Relaxed structures: MoTeS on Mo0.5W0.5Te2

In the stack, the two sheets are strained by up to about 3% to share a cell.

The stack (Mo19S13Te37W6), relaxed in r2SCAN+rVV10:
75
Lattice="12.1829 0 0 -6.0914 10.5507 0 0 0 24.5126" pbc="T T F"
Te 2.029 0.002 6.989
Te -1.014 1.756 6.992
Te 5.075 1.76 6.99
Te 2.031 3.515 6.993
Te 8.121 3.519 6.99
Te -1.016 5.277 6.99
Te 5.077 5.274 6.993
Te -4.06 7.032 6.992
Te 2.03 7.035 6.99
Te -1.014 8.79 6.993
Te 5.075 8.794 6.99
Te 2.032 10.549 6.993
W 6.089 0.005 8.799
Mo 3.048 1.757 8.796
W 9.134 1.761 8.798
W -0.003 3.521 8.799
Mo 6.094 3.513 8.796
Mo -3.043 5.271 8.797
W 3.044 5.279 8.8
Mo 0.002 7.03 8.798
W 6.091 7.036 8.797
W -3.046 8.796 8.797
Mo 3.046 8.788 8.797
Mo -6.091 10.547 8.795
Te 2.028 0.006 10.598
Te 5.075 1.764 10.609
Te 11.163 1.755 10.602
Te 2.029 3.516 10.605
Te 8.121 3.517 10.61
Te -1.017 5.278 10.61
Te 5.081 5.27 10.606
Te -4.054 7.032 10.6
Te 2.03 7.033 10.61
Te -1.012 8.795 10.605
Te 5.076 8.789 10.6
Te 2.03 10.547 10.606
S 5.467 0.436 14.16
S 8.747 1.255 14.159
S -0.154 2.067 14.166
S 3.125 2.874 14.161
S 6.399 3.687 14.157
S -2.501 4.499 14.158
S 0.78 5.312 14.158
S 4.054 6.125 14.16
S 7.332 6.933 14.168
S -1.565 7.739 14.162
S 1.715 8.558 14.158
S 4.993 9.372 14.171
S -3.905 10.176 14.173
Mo 0.31 0.171 15.625
Mo 3.591 0.981 15.623
Mo 6.87 1.793 15.621
Mo 10.15 2.605 15.623
Mo 1.249 3.417 15.624
Mo 4.528 4.229 15.622
Mo 7.807 5.038 15.622
Mo -1.096 5.85 15.623
Mo 2.184 6.664 15.624
Mo 5.463 7.475 15.624
Mo -3.439 8.284 15.625
Mo -0.159 9.097 15.623
Mo 3.12 9.91 15.624
Te 5.464 0.441 17.503
Te 8.744 1.252 17.503
Te -0.158 2.063 17.503
Te 3.121 2.875 17.503
Te 6.402 3.687 17.503
Te -2.501 4.499 17.503
Te 0.779 5.31 17.503
Te 4.059 6.122 17.503
Te 7.339 6.933 17.504
Te -1.565 7.745 17.503
Te 1.716 8.556 17.503
Te 4.996 9.368 17.504
Te -3.907 10.18 17.504
